Relaxed structures from a DFT study of trimethyl(pyrrolidino)silane adsorbed on bare Cu2O(111)

They can include metastable forms and reference structures, such as a clean host or a free molecule. Learned potentials proposed many of the starting structures, and made any amorphous part.

A slab (C7Cu64H17NO32Si), relaxed in r2SCAN+rVV10 with the first 48 atoms held:
122
Lattice="11.9648 0 0 -5.9824 10.3618 0 0 0 33" pbc="T T F"
O 3.5 1.739 5
O 9.482 1.739 5
O 0.509 6.92 5
O 6.491 6.92 5
Cu -1.04 2.603 5.627
Cu 4.942 2.603 5.627
Cu -4.031 7.784 5.627
Cu 1.951 7.784 5.627
Cu 3.378 0.077 5.687
Cu 9.361 0.077 5.687
Cu 2.124 2.662 5.716
Cu 8.107 2.662 5.716
Cu 0.387 5.258 5.687
Cu 6.369 5.258 5.687
Cu -0.867 7.843 5.716
Cu 5.116 7.843 5.716
O 0.505 3.472 6.111
O 6.487 3.472 6.111
O -2.486 8.653 6.111
O 3.496 8.653 6.111
Cu -2.011 4.684 6.224
Cu 3.971 4.684 6.224
Cu -5.002 9.865 6.224
Cu 0.98 9.865 6.224
O -0.15 0.395 7.472
O 5.833 0.395 7.472
O -3.141 5.576 7.472
O 2.841 5.576 7.472
Cu 0.05 3.676 7.914
Cu 6.032 3.676 7.914
Cu -2.941 8.857 7.914
Cu 3.041 8.857 7.914
Cu 1.334 1.229 8.211
Cu 4.325 1.218 8.158
Cu 7.316 1.229 8.211
Cu 10.307 1.218 8.158
Cu -1.658 6.41 8.211
Cu 1.334 6.399 8.158
Cu 4.325 6.41 8.211
Cu 7.316 6.399 8.158
Cu 2.772 3.872 8.253
Cu 8.754 3.872 8.253
Cu -0.219 9.053 8.253
Cu 5.763 9.053 8.253
O 2.842 2.11 8.836
O 8.824 2.11 8.836
O -0.149 7.291 8.836
O 5.833 7.291 8.836
O -0.243 3.905 9.744
O 2.642 8.964 9.738
O -3.226 9.126 9.729
O 5.811 3.582 9.757
Cu 4.175 9.896 10.248
Cu 1.354 4.681 10.298
Cu 7.234 4.659 10.288
Cu -0.269 2.185 10.429
Cu 4.356 4.495 10.444
Cu -1.745 4.796 10.358
Cu 2.795 7.224 10.37
Cu -3.252 7.394 10.39
Cu -4.735 9.999 10.358
Cu 5.786 1.889 10.551
Cu 1.182 9.751 10.601
Cu -1.73 9.877 10.556
Cu 8.848 1.851 10.657
Cu 2.697 2.139 10.661
Cu 5.767 7.004 10.653
Cu -0.344 7.284 10.66
O 11.65 0.427 10.969
O 2.905 5.482 11.005
O 8.683 5.643 10.961
O 5.73 0.24 11.438
Cu 8.593 4.472 12.439
Cu 5.432 9.558 12.382
O 8.991 1.478 12.474
O 2.566 2.208 12.498
O 5.765 6.647 12.478
O -0.545 7.269 12.498
Cu 1.875 5.494 12.593
Cu 2.49 0.358 12.712
Cu 4.338 2.736 12.716
Cu -2.117 8.219 12.706
Cu 6.017 4.859 12.825
Cu 1.18 7.845 12.837
Cu 7.085 7.876 12.827
Cu 2.981 10.034 12.849
Cu 7.457 2.405 12.882
Cu 10.253 2.743 12.917
Cu 1.034 3.15 12.893
Cu 4.225 7.547 12.944
Cu -0.518 5.488 12.964
Cu 5.148 0.25 13.25
O -3.613 9.021 13.348
O 5.95 3.175 13.458
O -0.469 3.824 13.641
O 2.753 8.384 13.554
H 7.156 0.599 14.726
H 3.393 3.248 14.899
H -1.514 8.509 14.901
H 1.703 1.004 15.063
H 0.883 8.238 15.142
N 5.115 0.175 15.242
C 6.536 0.569 15.629
H 4.967 3.395 15.676
C -1.028 9.089 15.689
H -3.851 9.806 15.743
C 3.961 2.993 15.799
C 2.183 0.519 15.919
C 0.366 8.597 16.038
H 6.548 1.575 16.053
Si 3.907 1.173 16.179
H 2.155 9.766 16.516
H 3.48 3.507 16.638
H -1.679 9.04 16.567
C 1.068 9.845 16.562
H 1.587 0.76 16.804
H 0.338 7.775 16.756
H 0.779 10.047 17.596
C 4.358 1.015 17.996
H 5.326 1.469 18.221
H -1.617 10.355 18.378
H 3.606 1.568 18.567

A slab (C7Cu64H17NO32Si), relaxed in r2SCAN+rVV10 with the first 48 atoms held:
122
Lattice="11.9648 0 0 -5.9824 10.3618 0 0 0 33" pbc="T T F"
O 3.5 1.739 5
O 9.482 1.739 5
O 0.509 6.92 5
O 6.491 6.92 5
Cu -1.04 2.603 5.627
Cu 4.942 2.603 5.627
Cu -4.031 7.784 5.627
Cu 1.951 7.784 5.627
Cu 3.378 0.077 5.687
Cu 9.361 0.077 5.687
Cu 2.124 2.662 5.716
Cu 8.107 2.662 5.716
Cu 0.387 5.258 5.687
Cu 6.369 5.258 5.687
Cu -0.867 7.843 5.716
Cu 5.116 7.843 5.716
O 0.505 3.472 6.111
O 6.487 3.472 6.111
O -2.486 8.653 6.111
O 3.496 8.653 6.111
Cu -2.011 4.684 6.224
Cu 3.971 4.684 6.224
Cu -5.002 9.865 6.224
Cu 0.98 9.865 6.224
O -0.15 0.395 7.472
O 5.833 0.395 7.472
O -3.141 5.576 7.472
O 2.841 5.576 7.472
Cu 0.05 3.676 7.914
Cu 6.032 3.676 7.914
Cu -2.941 8.857 7.914
Cu 3.041 8.857 7.914
Cu 1.334 1.229 8.211
Cu 4.325 1.218 8.158
Cu 7.316 1.229 8.211
Cu 10.307 1.218 8.158
Cu -1.658 6.41 8.211
Cu 1.334 6.399 8.158
Cu 4.325 6.41 8.211
Cu 7.316 6.399 8.158
Cu 2.772 3.872 8.253
Cu 8.754 3.872 8.253
Cu -0.219 9.053 8.253
Cu 5.763 9.053 8.253
O 2.842 2.11 8.836
O 8.824 2.11 8.836
O -0.149 7.291 8.836
O 5.833 7.291 8.836
O 5.729 3.947 9.725
O 2.669 8.763 9.735
O -3.218 9.086 9.746
O -0.12 3.774 9.77
Cu -1.644 4.718 10.261
Cu 7.256 4.81 10.338
Cu -4.808 9.858 10.314
Cu 1.275 9.854 10.296
Cu -1.704 9.972 10.35
Cu -0.255 2.024 10.383
Cu 5.788 2.216 10.39
Cu -3.169 7.362 10.425
Cu 4.146 9.652 10.427
Cu 2.73 7.078 10.548
Cu 1.35 4.561 10.62
Cu 4.247 4.71 10.558
Cu -0.281 7.019 10.65
Cu 8.792 1.813 10.653
Cu 2.934 2.115 10.667
Cu 5.875 7.328 10.666
O 11.577 0.279 11.007
O 5.807 0.467 10.968
O -3.15 5.601 10.96
O 2.778 5.434 11.45
Cu 9.063 4.375 12.378
Cu -0.081 9.651 12.442
O 8.737 1.452 12.476
O 3.064 2.094 12.511
O -0.492 6.66 12.464
O 5.936 7.399 12.505
Cu 0.637 0.319 12.6
Cu 4.639 3.043 12.703
Cu 6.023 5.555 12.709
Cu 4.157 7.914 12.708
Cu 1.338 2.667 12.845
Cu 7.416 2.684 12.8
Cu 2.49 10.029 12.83
Cu -0.46 4.857 12.855
Cu 1.041 7.582 12.892
Cu -1.75 7.927 12.91
Cu -4.495 8.336 12.902
Cu 3.033 0.311 12.97
Cu 10.27 2.364 12.952
O 6.152 3.841 13.306
Cu 3.359 5.411 13.263
O 2.55 8.345 13.469
O -0.231 3.211 13.567
O -2.987 9.007 13.643
H 1.331 5.718 14.7
H 3.992 3.275 14.924
H 5.202 8.296 14.866
H 1.604 3.003 15.182
H 6.296 4.734 15.284
N 3.365 5.312 15.252
C 1.941 5.711 15.611
H 3.619 8.537 15.61
C 3.515 3.866 15.709
H 6.995 6.277 15.77
C 4.606 8.098 15.762
C 6.258 5.516 16.045
H 1.922 6.727 16.01
C 2.12 3.385 16.069
Si 4.571 6.295 16.21
H 0.329 4.565 16.504
H 4.173 3.82 16.584
C 1.415 4.645 16.561
H 5.094 8.618 16.593
H 2.147 2.583 16.808
H 6.575 5.08 16.996
H 1.693 4.868 17.593
C 4.04 6.225 18.01
H 3.092 6.735 18.192
H 3.968 5.214 18.415
H 4.804 6.75 18.591

A slab (C7Cu64H17NO32Si), relaxed in r2SCAN+rVV10 with the first 48 atoms held:
122
Lattice="11.9648 0 0 -5.9824 10.3618 0 0 0 33" pbc="T T F"
O 3.5 1.739 5
O 9.482 1.739 5
O 0.509 6.92 5
O 6.491 6.92 5
Cu -1.04 2.603 5.627
Cu 4.942 2.603 5.627
Cu -4.031 7.784 5.627
Cu 1.951 7.784 5.627
Cu 3.378 0.077 5.687
Cu 9.361 0.077 5.687
Cu 2.124 2.662 5.716
Cu 8.107 2.662 5.716
Cu 0.387 5.258 5.687
Cu 6.369 5.258 5.687
Cu -0.867 7.843 5.716
Cu 5.116 7.843 5.716
O 0.505 3.472 6.111
O 6.487 3.472 6.111
O -2.486 8.653 6.111
O 3.496 8.653 6.111
Cu -2.011 4.684 6.224
Cu 3.971 4.684 6.224
Cu -5.002 9.865 6.224
Cu 0.98 9.865 6.224
O -0.15 0.395 7.472
O 5.833 0.395 7.472
O -3.141 5.576 7.472
O 2.841 5.576 7.472
Cu 0.05 3.676 7.914
Cu 6.032 3.676 7.914
Cu -2.941 8.857 7.914
Cu 3.041 8.857 7.914
Cu 1.334 1.229 8.211
Cu 4.325 1.218 8.158
Cu 7.316 1.229 8.211
Cu 10.307 1.218 8.158
Cu -1.658 6.41 8.211
Cu 1.334 6.399 8.158
Cu 4.325 6.41 8.211
Cu 7.316 6.399 8.158
Cu 2.772 3.872 8.253
Cu 8.754 3.872 8.253
Cu -0.219 9.053 8.253
Cu 5.763 9.053 8.253
O 2.842 2.11 8.836
O 8.824 2.11 8.836
O -0.149 7.291 8.836
O 5.833 7.291 8.836
O -0.262 3.926 9.738
O 2.672 8.947 9.736
O -3.222 9.141 9.732
O 5.787 3.573 9.759
Cu 1.343 4.697 10.283
Cu 7.21 4.655 10.284
Cu 4.185 9.899 10.26
Cu -0.289 2.206 10.415
Cu 4.339 4.5 10.449
Cu -1.768 4.809 10.358
Cu 2.801 7.211 10.378
Cu -3.255 7.41 10.408
Cu -4.735 10.012 10.365
Cu 5.782 1.884 10.575
Cu 1.206 9.743 10.559
Cu -1.715 9.867 10.563
Cu 8.798 1.854 10.658
Cu 2.669 2.155 10.659
Cu 5.816 7.028 10.655
Cu -0.361 7.253 10.657
O 11.646 0.455 10.964
O 2.889 5.481 11.03
O 8.655 5.65 10.96
O 5.767 0.208 11.428
Cu 8.554 4.475 12.437
Cu 5.441 9.647 12.43
O 8.873 1.486 12.479
O 2.477 2.274 12.493
O 5.861 6.722 12.485
O -0.565 7.229 12.493
Cu 1.809 5.451 12.589
Cu 4.218 2.844 12.726
Cu -2.079 8.286 12.706
Cu 2.39 0.451 12.763
Cu 5.999 4.92 12.826
Cu 1.168 7.838 12.804
Cu 7.148 7.986 12.841
Cu 2.928 10.027 12.804
Cu 7.328 2.424 12.854
Cu 0.933 3.156 12.945
Cu 4.29 7.585 12.908
Cu 10.148 2.721 12.955
Cu -0.586 5.447 12.963
Cu -0.151 10.165 13.267
O 5.834 3.236 13.444
O -3.546 9.128 13.381
O 2.773 8.354 13.482
O -0.583 3.8 13.689
H 4.461 1.34 14.697
H 7.906 0.351 14.929
H -1.882 7.087 14.882
H 0.875 6.754 15.158
N -0.137 10.152 15.241
H 6.961 2.516 15.347
C 4.762 0.8 15.601
H -2.838 8.399 15.563
C 7.159 0.396 15.726
C -1.992 7.738 15.754
H 1.995 7.942 15.803
H 3.875 0.282 15.973
C 1.039 7.452 15.985
C 6.849 1.817 16.178
Si -0.407 8.609 16.183
H 4.904 2.747 16.541
C 5.382 1.769 16.599
H -2.242 7.094 16.604
H 1.57 10.164 16.557
H 1.123 6.853 16.897
H 7.515 2.132 16.982
H 5.281 1.397 17.62
C -0.545 9.087 17.994
H -1.446 9.666 18.204
H 0.313 9.638 18.384
H -0.62 8.159 18.567

A slab (C7Cu64H17NO32Si), relaxed in r2SCAN+rVV10 with the first 48 atoms held:
122
Lattice="11.9648 0 0 -5.9824 10.3618 0 0 0 33" pbc="T T F"
O 3.5 1.739 5
O 9.482 1.739 5
O 0.509 6.92 5
O 6.491 6.92 5
Cu -1.04 2.603 5.627
Cu 4.942 2.603 5.627
Cu -4.031 7.784 5.627
Cu 1.951 7.784 5.627
Cu 3.378 0.077 5.687
Cu 9.361 0.077 5.687
Cu 2.124 2.662 5.716
Cu 8.107 2.662 5.716
Cu 0.387 5.258 5.687
Cu 6.369 5.258 5.687
Cu -0.867 7.843 5.716
Cu 5.116 7.843 5.716
O 0.505 3.472 6.111
O 6.487 3.472 6.111
O -2.486 8.653 6.111
O 3.496 8.653 6.111
Cu -2.011 4.684 6.224
Cu 3.971 4.684 6.224
Cu -5.002 9.865 6.224
Cu 0.98 9.865 6.224
O -0.15 0.395 7.472
O 5.833 0.395 7.472
O -3.141 5.576 7.472
O 2.841 5.576 7.472
Cu 0.05 3.676 7.914
Cu 6.032 3.676 7.914
Cu -2.941 8.857 7.914
Cu 3.041 8.857 7.914
Cu 1.334 1.229 8.211
Cu 4.325 1.218 8.158
Cu 7.316 1.229 8.211
Cu 10.307 1.218 8.158
Cu -1.658 6.41 8.211
Cu 1.334 6.399 8.158
Cu 4.325 6.41 8.211
Cu 7.316 6.399 8.158
Cu 2.772 3.872 8.253
Cu 8.754 3.872 8.253
Cu -0.219 9.053 8.253
Cu 5.763 9.053 8.253
O 2.842 2.11 8.836
O 8.824 2.11 8.836
O -0.149 7.291 8.836
O 5.833 7.291 8.836
O 5.736 3.9 9.744
O -3.339 8.963 9.738
O 2.757 9.118 9.733
O -0.175 3.59 9.758
Cu -1.808 9.895 10.25
Cu 1.25 4.663 10.289
Cu 7.333 4.682 10.295
Cu 5.711 2.179 10.428
Cu -1.63 4.501 10.442
Cu 4.235 4.792 10.361
Cu -3.193 7.222 10.372
Cu 2.734 7.39 10.405
Cu 1.247 9.989 10.363
Cu -0.202 1.899 10.555
Cu -4.803 9.751 10.594
Cu 4.252 9.867 10.56
Cu 2.837 1.845 10.657
Cu 8.686 2.122 10.658
Cu -0.197 7.012 10.655
Cu 5.634 7.269 10.656
O 5.67 0.423 10.972
O -3.082 5.482 11.008
O 2.701 5.637 10.972
O 11.71 0.244 11.429
Cu 2.591 4.452 12.438
Cu -0.546 9.553 12.384
O 2.954 1.461 12.474
O 8.552 2.182 12.491
O -0.187 6.657 12.48
O 5.45 7.231 12.491
Cu 7.868 5.425 12.606
Cu 10.315 2.734 12.738
Cu 3.897 8.208 12.744
Cu 8.489 0.347 12.761
Cu 7.193 7.791 12.809
Cu 1.129 7.887 12.845
Cu -3.009 10.007 12.83
Cu 1.431 2.406 12.903
Cu 4.239 2.709 12.903
Cu 7.006 3.103 12.888
Cu 0.031 4.869 12.854
Cu 5.467 5.447 12.949
Cu -1.735 7.54 12.953
Cu 11.226 0.203 13.267
O 2.406 9.014 13.395
O -0.059 3.195 13.511
O 5.496 3.778 13.62
O -3.221 8.358 13.554
H 1.445 0.433 14.645
H 6.112 8.435 14.63
H 8.951 2.343 14.887
N 5.439 10.345 15.242
H -1.474 3.028 15.433
C 5.592 8.872 15.49
H 2.419 9.561 15.515
C 0.836 0.505 15.554
H 4.617 8.392 15.563
C 9.643 2.406 15.729
H 0.784 1.562 15.821
Si 10.169 0.736 16.346
H -3.538 9.652 16.334
H 9.118 2.911 16.546
C 2.748 9.932 16.49
C -4.541 9.952 16.637
H 7.031 7.789 16.69
C 6.486 8.732 16.718
H 7.896 0.112 16.946
H 2.97 9.076 17.131
H 1.518 0.099 17.598
H 5.893 8.744 17.634
H -0.247 1.757 18.036
C 10.885 1.051 18.052
H 11.202 0.157 18.588
H 10.088 1.515 18.64

A slab (C7Cu64H17NO32Si), relaxed in r2SCAN+rVV10 with the first 48 atoms held:
122
Lattice="11.9648 0 0 -5.9824 10.3618 0 0 0 33" pbc="T T F"
O 3.5 1.739 5
O 9.482 1.739 5
O 0.509 6.92 5
O 6.491 6.92 5
Cu -1.04 2.603 5.627
Cu 4.942 2.603 5.627
Cu -4.031 7.784 5.627
Cu 1.951 7.784 5.627
Cu 3.378 0.077 5.687
Cu 9.361 0.077 5.687
Cu 2.124 2.662 5.716
Cu 8.107 2.662 5.716
Cu 0.387 5.258 5.687
Cu 6.369 5.258 5.687
Cu -0.867 7.843 5.716
Cu 5.116 7.843 5.716
O 0.505 3.472 6.111
O 6.487 3.472 6.111
O -2.486 8.653 6.111
O 3.496 8.653 6.111
Cu -2.011 4.684 6.224
Cu 3.971 4.684 6.224
Cu -5.002 9.865 6.224
Cu 0.98 9.865 6.224
O -0.15 0.395 7.472
O 5.833 0.395 7.472
O -3.141 5.576 7.472
O 2.841 5.576 7.472
Cu 0.05 3.676 7.914
Cu 6.032 3.676 7.914
Cu -2.941 8.857 7.914
Cu 3.041 8.857 7.914
Cu 1.334 1.229 8.211
Cu 4.325 1.218 8.158
Cu 7.316 1.229 8.211
Cu 10.307 1.218 8.158
Cu -1.658 6.41 8.211
Cu 1.334 6.399 8.158
Cu 4.325 6.41 8.211
Cu 7.316 6.399 8.158
Cu 2.772 3.872 8.253
Cu 8.754 3.872 8.253
Cu -0.219 9.053 8.253
Cu 5.763 9.053 8.253
O 2.842 2.11 8.836
O 8.824 2.11 8.836
O -0.149 7.291 8.836
O 5.833 7.291 8.836
O -0.186 3.913 9.739
O -3.321 8.868 9.733
O 2.783 9.085 9.743
O 5.762 3.746 9.752
Cu 4.291 4.742 10.284
Cu -4.736 9.901 10.335
Cu 1.198 9.856 10.327
Cu 5.695 2.006 10.391
Cu -0.16 2.196 10.441
Cu 1.312 4.806 10.378
Cu 2.831 7.371 10.444
Cu -1.825 9.707 10.425
Cu 4.285 9.964 10.387
Cu 7.259 4.563 10.481
Cu -1.705 4.693 10.469
Cu -3.266 7.163 10.463
Cu 2.808 1.836 10.662
Cu 8.934 2.113 10.666
Cu 5.775 7.014 10.656
Cu -0.122 7.338 10.665
O 5.625 0.271 11.034
O -0.202 0.463 11.066
O 2.829 5.636 11.05
O 8.722 5.455 11.191
O 2.771 1.505 12.495
O 9.07 2.098 12.508
Cu 3.173 4.422 12.464
O 5.66 6.661 12.48
O -0.056 7.415 12.505
Cu 6.016 9.668 12.55
Cu 6.631 0.31 12.635
Cu -1.33 3.054 12.749
Cu 0.051 5.583 12.736
Cu 1.457 2.754 12.824
Cu 9.037 0.293 12.908
Cu 7.355 2.648 12.901
Cu 5.635 4.863 12.898
Cu -1.788 7.932 12.861
Cu 4.34 7.894 12.853
Cu 1.51 8.319 12.862
Cu -3.421 10.083 12.921
Cu 4.323 2.382 12.985
Cu -2.755 5.366 12.99
Cu 7.163 7.593 12.991
O 0.167 3.888 13.355
O 3.06 8.963 13.532
O 5.797 3.208 13.613
O -3.35 8.423 13.636
H 11.412 0.631 14.421
H -1.824 5.173 14.467
H 8.445 4.413 14.762
C -2.722 5.073 15.137
H 8.869 1.516 15.221
H 0.446 2.604 15.367
H -3.115 6.052 15.418
C 11.572 0.585 15.516
H 3.78 9.711 15.714
H -5.541 10.269 15.703
C -0.153 1.994 16.047
H 0.374 5.026 16.038
C 10.271 0.18 16.203
C 9.456 1.473 16.155
N 10.457 2.547 16.206
Si -1.867 4.175 16.594
C -0.276 5.082 16.916
H 8.744 1.541 16.984
H 0.375 1.939 17.011
H -0.467 6.138 17.125
H 4.496 10.269 17.242
H 7.928 3.822 17.755
H 0.268 4.665 17.766
C 8.885 4.283 18.009
H 8.686 5.325 18.271
H 9.275 3.78 18.897

A slab (C7Cu64H17NO32Si), relaxed in r2SCAN+rVV10 with the first 48 atoms held:
122
Lattice="11.9648 0 0 -5.9824 10.3618 0 0 0 33" pbc="T T F"
O 3.5 1.739 5
O 9.482 1.739 5
O 0.509 6.92 5
O 6.491 6.92 5
Cu -1.04 2.603 5.627
Cu 4.942 2.603 5.627
Cu -4.031 7.784 5.627
Cu 1.951 7.784 5.627
Cu 3.378 0.077 5.687
Cu 9.361 0.077 5.687
Cu 2.124 2.662 5.716
Cu 8.107 2.662 5.716
Cu 0.387 5.258 5.687
Cu 6.369 5.258 5.687
Cu -0.867 7.843 5.716
Cu 5.116 7.843 5.716
O 0.505 3.472 6.111
O 6.487 3.472 6.111
O -2.486 8.653 6.111
O 3.496 8.653 6.111
Cu -2.011 4.684 6.224
Cu 3.971 4.684 6.224
Cu -5.002 9.865 6.224
Cu 0.98 9.865 6.224
O -0.15 0.395 7.472
O 5.833 0.395 7.472
O -3.141 5.576 7.472
O 2.841 5.576 7.472
Cu 0.05 3.676 7.914
Cu 6.032 3.676 7.914
Cu -2.941 8.857 7.914
Cu 3.041 8.857 7.914
Cu 1.334 1.229 8.211
Cu 4.325 1.218 8.158
Cu 7.316 1.229 8.211
Cu 10.307 1.218 8.158
Cu -1.658 6.41 8.211
Cu 1.334 6.399 8.158
Cu 4.325 6.41 8.211
Cu 7.316 6.399 8.158
Cu 2.772 3.872 8.253
Cu 8.754 3.872 8.253
Cu -0.219 9.053 8.253
Cu 5.763 9.053 8.253
O 2.842 2.11 8.836
O 8.824 2.11 8.836
O -0.149 7.291 8.836
O 5.833 7.291 8.836
O -0.361 3.762 9.739
O -3.418 9.213 9.687
O 5.798 3.816 9.759
O 2.838 8.989 9.751
Cu 1.214 4.626 10.24
Cu 7.275 4.815 10.294
Cu 2.844 7.232 10.347
Cu -1.783 9.9 10.257
Cu 5.82 2.062 10.352
Cu 4.286 4.646 10.428
Cu -1.78 4.781 10.375
Cu -3.36 7.51 10.419
Cu 1.319 9.824 10.4
Cu -4.894 10.019 10.513
Cu -0.391 2.112 10.617
Cu 4.26 9.881 10.566
Cu 8.704 1.974 10.661
Cu 2.615 2.314 10.653
Cu 5.75 7.182 10.662
Cu -0.446 7.417 10.652
O 5.763 0.308 10.953
O 2.732 5.483 10.95
O -3.226 5.766 11.006
O 11.617 0.437 11.439
Cu 4.67 0.821 12.402
Cu 1.539 5.915 12.35
O 8.568 1.869 12.501
O 2.313 2.674 12.459
O 5.717 7.08 12.501
O -0.808 7.656 12.463
Cu 8.229 4.861 12.59
Cu 8.597 0.031 12.702
Cu 4.078 7.945 12.703
Cu 7.059 8.356 12.697
Cu 9.921 3.086 12.839
Cu 0.738 3.553 12.844
Cu 0.916 8.181 12.821
Cu -2.237 8.764 12.8
Cu 2.329 0.882 12.872
Cu 4.042 3.125 12.908
Cu 5.774 5.282 12.894
Cu -0.796 5.874 12.943
Cu 7.037 2.784 12.957
Cu 5.319 10.294 13.247
O 2.546 8.695 13.339
O -3.731 9.549 13.433
O 5.606 3.639 13.63
O -0.798 4.183 13.562
H 0.588 1.527 14.725
H 9.106 0.325 14.903
H 7.09 7.317 14.891
H 4.296 6.931 15.023
H 10.016 2.567 15.118
N 5.216 10.301 15.236
C 0.259 0.998 15.627
C 9.851 0.488 15.685
H 3.139 8.039 15.742
H -3.996 8.626 15.675
C 7.135 7.935 15.793
C 4.108 7.565 15.896
C 10.08 1.949 16.021
H 1.145 0.529 16.059
Si 5.51 8.758 16.168
H -0.005 2.966 16.505
C -0.455 1.973 16.552
H 7.352 7.264 16.631
H 3.521 10.309 16.571
H 9.342 2.324 16.732
H 4.043 6.904 16.765
H -0.422 1.626 17.587
C 5.584 9.226 17.987
H -5.522 9.863 18.213
H 4.689 9.716 18.37
H 5.715 8.301 18.556

A slab (C7Cu64H17NO32Si), relaxed in r2SCAN+rVV10 with the first 48 atoms held:
122
Lattice="11.9648 0 0 -5.9824 10.3618 0 0 0 33" pbc="T T F"
O 3.5 1.739 5
O 9.482 1.739 5
O 0.509 6.92 5
O 6.491 6.92 5
Cu -1.04 2.603 5.627
Cu 4.942 2.603 5.627
Cu -4.031 7.784 5.627
Cu 1.951 7.784 5.627
Cu 3.378 0.077 5.687
Cu 9.361 0.077 5.687
Cu 2.124 2.662 5.716
Cu 8.107 2.662 5.716
Cu 0.387 5.258 5.687
Cu 6.369 5.258 5.687
Cu -0.867 7.843 5.716
Cu 5.116 7.843 5.716
O 0.505 3.472 6.111
O 6.487 3.472 6.111
O -2.486 8.653 6.111
O 3.496 8.653 6.111
Cu -2.011 4.684 6.224
Cu 3.971 4.684 6.224
Cu -5.002 9.865 6.224
Cu 0.98 9.865 6.224
O -0.15 0.395 7.472
O 5.833 0.395 7.472
O -3.141 5.576 7.472
O 2.841 5.576 7.472
Cu 0.05 3.676 7.914
Cu 6.032 3.676 7.914
Cu -2.941 8.857 7.914
Cu 3.041 8.857 7.914
Cu 1.334 1.229 8.211
Cu 4.325 1.218 8.158
Cu 7.316 1.229 8.211
Cu 10.307 1.218 8.158
Cu -1.658 6.41 8.211
Cu 1.334 6.399 8.158
Cu 4.325 6.41 8.211
Cu 7.316 6.399 8.158
Cu 2.772 3.872 8.253
Cu 8.754 3.872 8.253
Cu -0.219 9.053 8.253
Cu 5.763 9.053 8.253
O 2.842 2.11 8.836
O 8.824 2.11 8.836
O -0.149 7.291 8.836
O 5.833 7.291 8.836
O -0.362 3.761 9.738
O -3.424 9.213 9.687
O 5.795 3.827 9.758
O 2.837 9.006 9.75
Cu 1.215 4.626 10.234
Cu 5.816 2.072 10.348
Cu 7.276 4.818 10.296
Cu 2.846 7.247 10.344
Cu -1.788 9.903 10.251
Cu 4.28 4.656 10.427
Cu -1.782 4.782 10.371
Cu -3.361 7.51 10.415
Cu 1.316 9.838 10.402
Cu -4.896 10.021 10.52
Cu -0.393 2.111 10.618
Cu 4.259 9.89 10.581
Cu 8.698 1.99 10.662
Cu 2.606 2.312 10.653
Cu 5.753 7.2 10.663
Cu -0.439 7.437 10.651
O 2.727 5.496 10.947
O 5.754 0.319 10.95
O -3.223 5.768 11.006
O 11.62 0.443 11.453
Cu 1.506 5.951 12.316
Cu 4.641 0.843 12.381
O 8.546 1.908 12.503
O 2.281 2.677 12.455
O 5.71 7.103 12.501
O -0.808 7.705 12.458
Cu 8.2 4.908 12.605
Cu 8.582 0.072 12.712
Cu 4.079 7.997 12.679
Cu 7.058 8.356 12.737
Cu 0.709 3.574 12.819
Cu 0.918 8.225 12.815
Cu -2.247 8.789 12.813
Cu 2.302 0.885 12.876
Cu 4.008 3.141 12.898
Cu 9.886 3.129 12.852
Cu 5.752 5.306 12.891
Cu -0.817 5.923 12.928
Cu 7.01 2.819 12.951
O 2.547 8.737 13.337
Cu 5.359 10.334 13.276
O -0.824 4.231 13.533
O -3.739 9.556 13.464
O 5.569 3.662 13.621
H 9.469 1.082 14.751
H 4.38 6.899 14.873
H 1.128 1.015 14.972
H 7.143 7.411 15.042
H -0.42 2.856 15.261
N 5.246 10.331 15.264
H 3.114 7.935 15.521
C 9.922 0.652 15.648
C 4.093 7.506 15.737
C 0.37 0.901 15.75
H -4.067 8.751 15.889
C 7.093 8.02 15.95
H 3.23 10.282 16.039
C -0.309 2.206 16.133
Si 5.398 8.756 16.177
H 0.874 0.46 16.617
C 10.283 1.76 16.627
H 9.544 2.563 16.605
H 3.997 6.825 16.589
H 7.289 7.354 16.797
H 0.264 2.751 16.884
H 10.342 1.378 17.648
C 5.152 9.146 17.998
H 4.136 9.481 18.216
H 5.847 9.882 18.405
H 5.307 8.216 18.55
